Relaxed crystal structures

RbTe (Pbam), relaxed in r2SCAN:
{"group": "Pbam", "cell": {"a": 5.886, "b": 11.195, "c": 4.888}, "sites": [["Rb", "4g", 0.1712, 0.1343, 0], ["Te", "4h", 0.1412, 0.3976, 0.5]]}

KTe (P63/mmc), relaxed in r2SCAN:
{"group": "P6_3/mmc", "cell": {"a": 5.604, "c": 12.382}, "sites": [["K", "2a", 0, 0, 0], ["K", "2c", "1/3", "2/3", 0.25], ["Te", "4f", "1/3", "2/3", 0.6364]]}

KTe (P-62m), relaxed in r2SCAN:
{"group": "P-62m", "cell": {"a": 9.56, "c": 6.542}, "sites": [["K", "3f", 0.3196, 0, 0], ["K", "3g", 0.6534, 0, 0.5], ["Te", "2e", 0, 0, 0.286], ["Te", "4h", "1/3", "2/3", 0.215]]}

RbK3Te4 (P-6m2), relaxed in r2SCAN:
{"group": "P-6m2", "cell": {"a": 5.604, "c": 13.103}, "sites": [["K", "1c", "1/3", "2/3", 0], ["Rb", "1d", "1/3", "2/3", 0.5], ["K", "2i", "2/3", "1/3", 0.246], ["Te", "2g", 0, 0, 0.1384], ["Te", "2g", 0, 0, 0.3534]]}

RbKNa2Te4 (P-6m2), relaxed in r2SCAN:
{"group": "P-6m2", "cell": {"a": 5.234, "c": 13.454}, "sites": [["K", "1c", "1/3", "2/3", 0], ["Rb", "1d", "1/3", "2/3", 0.5], ["Na", "2i", "2/3", "1/3", 0.2442], ["Te", "2g", 0, 0, 0.1392], ["Te", "2g", 0, 0, 0.3469]]}

Rb2KNaTe4 (P-6m2), relaxed in PBE:
{"group": "P-6m2", "cell": {"a": 5.554, "c": 13.371}, "sites": [["Rb", "2g", 0, 0, 0.2514], ["K", "1c", "1/3", "2/3", 0], ["Na", "1d", "1/3", "2/3", 0.5], ["Te", "2i", "2/3", "1/3", 0.1059], ["Te", "2i", "2/3", "1/3", 0.3945]]}

Rb3KTe4 (P-6m2), relaxed in r2SCAN:
{"group": "P-6m2", "cell": {"a": 5.747, "c": 13.168}, "sites": [["K", "1c", "1/3", "2/3", 0], ["Rb", "1d", "1/3", "2/3", 0.5], ["Rb", "2i", "2/3", "1/3", 0.2496], ["Te", "2g", 0, 0, 0.1068], ["Te", "2g", 0, 0, 0.3928]]}
